Relaxed structures from a DFT study of a Si dangling bond (backed by two O and one Si) near the interface of SiO2 on Si(111)

They can include metastable forms and reference structures, such as a clean host or a free molecule. Learned potentials proposed many of the starting structures, and made any amorphous part.

A periodic cell (H5O85Si182, net moment 1 μB), relaxed in HSE06:
272
Lattice="11.5491 0 0 0 13.3358 0 -0.2515 0.7446 30.4363" pbc="T T T"
Si 9.541 3.62 0.56
Si 7.605 0.208 0.657
Si 11.44 0.284 0.7
Si 0.024 6.902 0.733
Si 3.75 6.933 0.733
Si 1.847 10.281 0.733
Si 5.599 10.335 0.692
Si 9.583 10.261 0.678
Si 3.777 0.395 0.793
Si 1.956 3.456 0.751
Si 5.673 3.601 0.834
Si 7.615 6.856 0.855
Si 7.646 2.466 1.406
Si 11.457 2.509 1.446
Si 7.584 9.171 1.356
Si 1.847 12.524 1.448
Si 1.892 5.722 1.486
Si 9.607 5.804 1.486
Si 11.488 9.138 1.494
Si 3.747 9.153 1.522
Si 5.669 12.524 1.509
Si 9.538 12.475 1.476
Si 5.655 5.82 1.583
Si 3.818 2.504 1.764
Si 7.644 2.474 3.792
Si 11.469 2.496 3.822
Si 1.87 5.777 3.849
Si 9.584 5.803 3.84
Si 11.473 9.143 3.843
Si 7.613 9.161 3.756
Si 1.845 12.501 3.818
Si 9.544 12.483 3.83
Si 5.681 5.824 3.914
Si 3.771 9.153 3.867
Si 5.687 12.499 3.861
Si 3.788 2.49 4.051
Si 9.553 1.37 4.614
Si 7.637 4.7 4.6
Si 11.487 4.697 4.649
Si 1.846 8.017 4.614
Si 9.53 8.042 4.595
Si 5.708 8.061 4.634
Si 3.757 11.384 4.635
Si 7.617 11.366 4.604
Si 11.472 11.375 4.61
Si 1.82 1.365 4.664
Si 5.741 1.367 4.676
Si 3.774 4.723 4.729
Si 1.83 1.362 7.019
Si 5.726 1.363 7.019
Si 9.551 1.37 6.975
Si 7.638 4.709 6.959
Si 11.484 4.704 6.997
Si 1.852 8.029 6.967
Si 9.542 8.041 6.966
Si 5.71 8.055 6.988
Si 3.766 11.379 6.993
Si 7.628 11.364 6.966
Si 11.47 11.374 6.967
Si 3.778 4.716 7.054
Si 7.641 0.241 7.774
Si 11.453 0.246 7.79
Si 3.776 0.265 7.787
Si 1.846 3.59 7.792
Si 5.723 3.597 7.765
Si 9.55 3.595 7.753
Si 3.78 6.945 7.779
Si 7.623 6.928 7.771
Si 11.473 6.934 7.758
Si 1.835 10.251 7.751
Si 5.699 10.274 7.772
Si 9.55 10.261 7.765
Si 1.851 3.594 10.136
Si 5.732 3.597 10.108
Si 9.552 3.602 10.101
Si -0.061 6.936 10.117
Si 3.782 6.934 10.123
Si 7.624 6.933 10.136
Si 1.83 10.244 10.104
Si 5.703 10.272 10.127
Si 9.555 10.266 10.13
Si 7.633 13.578 10.123
Si 11.451 13.581 10.146
Si 3.778 0.266 10.152
Si -0.09 2.483 10.887
Si 3.801 2.514 10.891
Si 7.647 2.465 10.886
Si 1.863 5.817 10.913
Si 5.692 5.807 10.911
Si 9.563 5.827 10.884
Si -0.089 9.142 10.945
Si 3.765 9.158 10.879
Si 7.63 9.164 10.913
Si 1.837 12.46 10.885
Si 5.706 12.485 10.934
Si 9.527 12.476 10.962
Si -0.082 2.486 13.228
Si 3.818 2.542 13.236
Si 7.663 2.461 13.232
Si 9.583 5.832 13.23
Si 3.76 9.155 13.217
Si 1.83 12.444 13.229
Si 1.878 5.816 13.273
Si 5.688 5.796 13.27
Si -0.1 9.132 13.321
Si 7.637 9.168 13.272
Si 5.706 12.488 13.299
Si 9.504 12.485 13.334
Si 1.886 1.371 13.84
Si 7.664 4.695 13.931
Si 5.693 8.045 13.944
Si 5.717 1.403 14.023
Si -0.054 4.703 14.021
Si 3.767 11.358 14.024
Si 9.572 1.386 14.113
Si 1.864 8.034 14.052
Si 9.507 8.014 14.124
Si 11.429 11.37 14.068
Si 3.769 4.728 14.183
Si 7.588 11.354 14.183
Si 1.931 1.351 16.122
Si 7.694 4.66 16.243
Si 5.687 8.043 16.259
Si 5.717 1.415 16.366
Si -0.017 4.71 16.367
Si 1.883 8.04 16.405
Si 3.737 11.346 16.369
Si 11.372 11.365 16.425
Si 9.605 1.41 16.503
Si 9.47 7.949 16.515
Si 3.773 4.737 16.628
Si 7.545 11.333 16.601
Si 3.798 13.586 17.025
Si 7.444 6.792 17.147
Si -0.042 6.927 17.149
Si 1.764 10.277 17.095
Si 0.07 13.627 17.06
Si 1.817 3.455 17.154
Si 5.802 3.646 17.156
Si 9.617 3.682 17.232
Si 7.611 13.643 17.168
Si 3.85 7.053 17.309
Si 5.555 10.156 17.27
Si 9.485 10.165 17.303
H 3.745 13.621 18.504
O 0.544 0.462 18.639
O 1.53 2.995 18.729
O 6.915 6.472 18.699
O 1.652 10.309 18.726
O 7.435 0.523 18.793
O 6.147 3.884 18.761
O 9.736 3.919 18.869
O 4.143 7.449 18.908
O 5.249 9.852 18.883
O 9.537 9.954 18.949
Si 1.201 1.634 19.545
Si 0.196 6.824 19.495
Si 6.57 5.181 19.644
Si 4.548 8.731 19.851
O 10.288 6.271 20.057
O 0.608 8.294 20.114
O 7.985 11.68 20.101
Si 9.535 4.825 20.206
Si 1.626 9.571 20.151
Si 8.032 13.286 20.162
O 2.543 1.095 20.262
Si 8.907 10.384 20.373
O 9.541 13.802 20.352
O 7.943 4.925 20.452
O 3.151 9.198 20.52
O 0.134 1.905 20.72
O 5.324 5.378 20.671
O 5.541 8.497 21.13
O 7.994 9.247 21.055
O 1.131 10.655 21.229
Si 10.645 0.897 21.438
O 10.067 10.717 21.421
O 7.197 13.81 21.403
O 4.765 1.387 21.548
O 10.135 4.152 21.524
Si 3.168 1.461 21.697
O -0.15 12.901 21.939
Si 6.72 9.158 22.049
Si -0.111 11.291 22.019
O 2.718 2.956 22.135
Si 5.198 5.508 22.279
Si 6.028 0.876 22.396
O 1.4 6.784 22.561
O 6.312 10.617 22.614
O 10.03 1.779 22.654
O 6.644 6.088 22.68
O 3.949 6.437 22.761
O 2.645 13.773 22.844
Si 10.437 3.344 22.873
H 0.596 7.16 22.918
O 5.127 4.101 23.069
O 0.428 3.443 23.248
O 5.581 12.971 23.295
O 6.595 2 23.389
O 7.118 8.397 23.442
Si 1.992 3.385 23.523
Si 2.556 6.331 23.602
O 0.008 10.839 23.55
Si 6.04 11.561 23.89
Si 7.033 6.888 24.01
Si 5.992 3.273 24.147
O 9.694 4.011 24.125
O 2.461 4.801 24.075
Si 2.268 0.701 24.404
O 8.428 6.321 24.634
O 2.345 2.289 24.654
O 0.751 13.595 24.674
O 7.224 4.056 24.804
O 4.817 11.047 24.802
O 7.329 11.75 24.865
H 9.857 13.1 24.89
O 2.353 7.146 24.995
Si 0.715 10.58 24.965
O 2.296 10.873 24.953
Si 8.645 4.756 25.066
O 5.807 6.627 25.057
O 0.573 9.021 25.3
O 3.306 13.241 25.35
O 5.022 2.859 25.368
Si 3.543 11.659 25.583
Si 11.112 13.063 25.637
O 0.007 11.548 26.046
Si 1.461 7.931 26.088
Si 7.532 11.976 26.458
O 9.092 4.643 26.616
Si 5.734 6.274 26.64
O 7.51 13.54 26.849
Si 5.088 3.259 26.931
O 8.933 11.3 26.909
O 5.795 4.713 27.033
O 0.337 7.13 26.961
O 10.972 13.966 26.955
O 7.036 7.031 27.173
O 2.465 8.579 27.182
O 3.758 11.447 27.175
O 4.362 6.803 27.27
O 6.358 11.253 27.266
O 3.637 3.323 27.608
O 5.919 2.135 27.724
O 8.487 2.408 27.808
O 10.934 3.149 27.806
O 10.626 9.372 27.797
O 1.571 1.781 27.932
Si 9.421 3.705 27.894
Si 7.301 1.353 27.964
Si -0.025 1.661 28.05
Si 3.754 8.081 28.021
O 4.878 9.23 28.028
Si 5.01 10.834 28.004
O 9.467 7.051 28.095
Si 10.904 7.787 28.077
Si 9.308 10.272 28.096
Si 7.972 7.629 28.304
O 8.07 9.238 28.258
Si 2.692 2.64 28.71
O 9.223 4.423 29.337
O 7.309 0.745 29.456
O 11.097 1.083 29.495
O 0.004 7.616 29.538
O 3.377 7.686 29.529
O 9.472 11.097 29.47
O 5.067 11.348 29.523
O 3.51 1.581 29.633
O 1.99 3.816 29.595
O 7.287 7.226 29.69
H 1.61 10.988 29.678
H 5.262 4.36 29.791

A periodic cell (H5O85Si182, charge -1), relaxed in HSE06:
272
Lattice="11.5491 0 0 0 13.3358 0 -0.2515 0.7446 30.4363" pbc="T T T"
Si 9.54 3.622 0.56
Si 7.597 0.21 0.655
Si 11.436 0.286 0.697
Si 0.024 6.906 0.737
Si 3.751 6.935 0.736
Si 1.843 10.284 0.733
Si 5.595 10.34 0.692
Si 9.58 10.263 0.677
Si 3.772 0.398 0.794
Si 1.952 3.458 0.75
Si 5.67 3.604 0.834
Si 7.615 6.859 0.857
Si 7.642 2.469 1.405
Si 11.454 2.511 1.447
Si 7.581 9.175 1.356
Si 1.842 12.527 1.447
Si 1.891 5.725 1.489
Si 9.607 5.806 1.488
Si 11.483 9.142 1.497
Si 3.743 9.156 1.522
Si 5.663 12.527 1.513
Si 9.532 12.479 1.473
Si 5.655 5.823 1.586
Si 3.814 2.507 1.764
Si 7.639 2.478 3.792
Si 11.463 2.5 3.823
Si 9.58 5.807 3.842
Si 11.468 9.147 3.845
Si 7.608 9.165 3.756
Si 1.838 12.506 3.816
Si 9.538 12.487 3.828
Si 1.865 5.781 3.852
Si 5.677 5.828 3.916
Si 3.766 9.157 3.867
Si 5.681 12.504 3.864
Si 3.783 2.494 4.052
Si 9.547 1.374 4.616
Si 7.633 4.703 4.603
Si 1.841 8.021 4.616
Si 9.525 8.046 4.597
Si 5.703 8.065 4.636
Si 3.749 11.389 4.634
Si 7.612 11.371 4.605
Si 11.466 11.38 4.61
Si 1.815 1.37 4.666
Si 5.735 1.372 4.679
Si 3.77 4.727 4.732
Si 11.482 4.701 4.653
Si 1.823 1.367 7.021
Si 5.72 1.368 7.021
Si 9.545 1.375 6.976
Si 7.632 4.713 6.961
Si 11.478 4.709 7
Si 1.846 8.034 6.969
Si 9.536 8.046 6.968
Si 5.703 8.061 6.99
Si 3.756 11.386 6.99
Si 7.621 11.37 6.965
Si 11.462 11.379 6.966
Si 3.772 4.721 7.056
Si 7.635 0.246 7.777
Si 3.769 0.27 7.788
Si 11.447 0.251 7.791
Si 1.841 3.595 7.796
Si 5.717 3.602 7.769
Si 9.544 3.6 7.757
Si 7.616 6.933 7.773
Si 11.467 6.939 7.763
Si 3.773 6.951 7.783
Si 1.826 10.257 7.752
Si 5.688 10.283 7.766
Si 9.543 10.266 7.766
Si 11.446 0.251 10.147
Si 1.846 3.6 10.141
Si 5.726 3.602 10.111
Si 9.546 3.608 10.105
Si -0.067 6.941 10.122
Si 3.775 6.94 10.127
Si 7.618 6.938 10.137
Si 1.82 10.249 10.105
Si 5.691 10.279 10.118
Si 9.547 10.269 10.13
Si 7.627 13.582 10.126
Si 3.771 0.271 10.153
Si 3.795 2.519 10.895
Si 7.641 2.469 10.889
Si 11.453 2.488 10.89
Si 1.856 5.823 10.922
Si 5.687 5.813 10.915
Si 9.558 5.834 10.891
Si 3.757 9.166 10.878
Si 7.615 9.174 10.901
Si 1.832 12.465 10.889
Si 5.699 12.489 10.935
Si 11.452 9.147 10.95
Si 9.523 12.479 10.963
Si -0.089 2.495 13.23
Si 3.811 2.546 13.242
Si 7.658 2.467 13.235
Si 9.584 5.84 13.236
Si 3.748 9.159 13.216
Si 1.825 12.449 13.234
Si 1.87 5.82 13.284
Si 5.682 5.802 13.273
Si -0.107 9.128 13.326
Si 7.627 9.171 13.254
Si 5.699 12.492 13.3
Si 9.502 12.486 13.335
Si 1.877 1.377 13.843
Si 7.662 4.702 13.93
Si 5.684 8.054 13.939
Si 5.713 1.408 14.026
Si -0.059 4.707 14.042
Si 3.762 11.361 14.026
Si 9.568 1.387 14.108
Si 1.859 8.036 14.068
Si 9.489 8.024 14.12
Si 11.427 11.368 14.07
Si 3.765 4.731 14.19
Si 7.582 11.354 14.172
Si 1.922 1.375 16.127
Si 7.697 4.67 16.241
Si 5.665 8.042 16.254
Si 5.716 1.423 16.372
Si -0.023 4.758 16.384
Si 1.838 8.021 16.413
Si 3.726 11.346 16.373
Si 11.374 11.363 16.427
Si 9.605 1.419 16.496
Si 9.478 7.948 16.492
Si 3.765 4.745 16.634
Si 7.543 11.335 16.588
Si 3.789 13.593 17.014
Si 7.444 6.813 17.124
Si 1.758 10.26 17.102
Si 0.068 13.627 17.052
Si 1.799 3.483 17.165
Si 5.802 3.662 17.15
Si 9.624 3.689 17.231
Si -0.074 6.947 17.225
Si 7.615 13.643 17.159
Si 3.821 7.06 17.309
Si 5.555 10.158 17.26
Si 9.479 10.161 17.284
H 3.74 13.628 18.493
O 0.533 13.788 18.637
O 1.536 2.974 18.728
O 6.914 6.494 18.678
O 1.662 10.296 18.731
O 7.458 0.51 18.789
O 6.161 3.901 18.753
O 9.719 3.884 18.869
O 4.164 7.459 18.897
O 5.277 9.859 18.879
O 9.526 9.97 18.932
Si 1.2 1.62 19.54
Si 6.592 5.204 19.628
Si 0.432 6.64 19.581
Si 4.564 8.736 19.841
O 10.384 6.212 20.07
O 0.651 8.247 20.115
Si 1.634 9.521 20.147
O 7.981 11.674 20.129
Si 9.566 4.828 20.198
Si 8.043 13.279 20.163
O 2.541 1.073 20.261
O 7.966 4.968 20.431
Si 8.916 10.378 20.365
O 9.552 13.781 20.371
O 3.182 9.215 20.517
O 0.145 1.888 20.729
O 5.343 5.392 20.661
O 5.56 8.488 21.124
O 8.012 9.239 21.057
O 1.15 10.62 21.231
Si 10.667 0.87 21.448
O 10.08 10.711 21.411
O 7.201 13.827 21.393
O 4.763 1.383 21.546
O 10.07 4.082 21.528
Si 3.165 1.452 21.689
O -0.118 12.876 21.933
Si 6.735 9.146 22.041
Si -0.089 11.264 22.003
O 2.714 2.944 22.131
Si 5.207 5.508 22.264
Si 6.03 0.873 22.387
O 1.42 6.818 22.588
O 6.321 10.601 22.62
O 10.069 1.734 22.688
O 6.655 6.071 22.685
O 3.968 6.438 22.772
O 2.653 13.766 22.846
Si 10.431 3.316 22.873
H 0.614 7.208 22.923
O 5.129 4.095 23.049
O 0.423 3.468 23.238
O 5.59 12.961 23.281
O 6.587 1.989 23.397
O 7.134 8.385 23.439
Si 1.984 3.389 23.509
O 0.012 10.822 23.545
Si 2.572 6.333 23.608
Si 6.045 11.555 23.882
Si 7.047 6.878 24.005
Si 5.984 3.273 24.136
O 9.688 3.963 24.143
O 2.47 4.798 24.066
Si 2.267 0.702 24.399
O 2.326 2.291 24.647
O 8.439 6.303 24.632
O 0.755 13.583 24.676
O 7.213 4.05 24.807
O 4.823 11.052 24.804
O 7.331 11.748 24.865
H 9.858 13.09 24.892
O 2.382 7.129 25.021
Si 0.722 10.571 24.955
O 2.301 10.874 24.954
Si 8.643 4.736 25.062
O 5.822 6.629 25.06
O 0.591 9.011 25.299
O 5.005 2.871 25.358
O 3.306 13.247 25.352
Si 3.547 11.664 25.579
Si 11.115 13.049 25.633
O 0.009 11.534 26.041
Si 1.478 7.924 26.092
Si 7.535 11.974 26.455
O 9.082 4.635 26.618
Si 5.744 6.272 26.638
O 7.513 13.538 26.849
Si 5.082 3.261 26.921
O 8.935 11.298 26.908
O 5.793 4.712 27.036
O 0.349 7.129 26.968
O 10.977 13.952 26.955
O 7.049 7.021 27.177
O 2.472 8.581 27.192
O 3.763 11.452 27.173
O 4.377 6.809 27.275
O 6.363 11.254 27.271
O 3.634 3.325 27.607
O 5.915 2.131 27.706
O 8.483 2.403 27.825
O 10.93 3.141 27.798
O 10.631 9.372 27.797
O 1.569 1.78 27.935
Si 9.418 3.7 27.894
Si 7.293 1.351 27.962
Si -0.027 1.654 28.045
Si 3.763 8.083 28.026
O 4.883 9.236 28.038
Si 5.012 10.84 28.005
O 9.478 7.05 28.101
Si 10.914 7.788 28.079
Si 9.312 10.27 28.094
Si 7.982 7.625 28.305
O 8.076 9.234 28.254
Si 2.689 2.642 28.709
O 9.229 4.423 29.337
O 7.288 0.743 29.455
O 11.093 1.082 29.492
O 0.011 7.623 29.542
O 3.384 7.683 29.532
O 9.472 11.095 29.468
O 5.064 11.358 29.523
O 3.509 1.585 29.633
O 1.986 3.819 29.593
O 7.293 7.226 29.692
H 1.603 10.991 29.678
H 5.259 4.365 29.79
